Relaxed crystal structures

RbAuTe (Cmcm), relaxed in PBE:
{"group": "Cmcm", "cell": {"a": 7.369, "b": 8.646, "c": 7.817}, "sites": [["Rb", "4c", 0, 0.65, 0.25], ["Au", "4a", 0, 0, 0], ["Te", "4c", 0, 0.201, 0.25]]}

RbTbTe2 (P63/mmc), relaxed in PBE:
{"group": "P6_3/mmc", "cell": {"a": 4.536, "c": 17.151}, "sites": [["Rb", "2c", "1/3", "2/3", 0.25], ["Tb", "2a", 0, 0, 0], ["Te", "4f", "1/3", "2/3", 0.5999]]}

RbSmCdTe3 (Cmcm), relaxed in PBE:
{"group": "Cmcm", "cell": {"a": 4.578, "b": 16.687, "c": 12.001}, "sites": [["Rb", "4c", 0, 0.7539, 0.25], ["Sm", "4a", 0, 0, 0], ["Cd", "4c", 0, 0.4658, 0.25], ["Te", "8f", 0, 0.3738, 0.0529], ["Te", "4c", 0, 0.0719, 0.25]]}

RbSm5Te8 (C2/m), relaxed in PBE:
{"group": "C2/m", "cell": {"a": 23.227, "b": 4.498, "c": 10.918, "beta": 104.2}, "sites": [["Rb", "2a", 0, 0, 0], ["Sm", "2d", 0, 0.5, 0.5], ["Sm", "4i", 0.1543, 0, 0.4569], ["Sm", "4i", 0.2045, 0, 0.843], ["Te", "4i", 0.4207, 0, 0.6983], ["Te", "4i", 0.0773, 0, 0.6571], ["Te", "4i", 0.2694, 0, 0.3524], ["Te", "4i", 0.3343, 0, 1.0017]]}
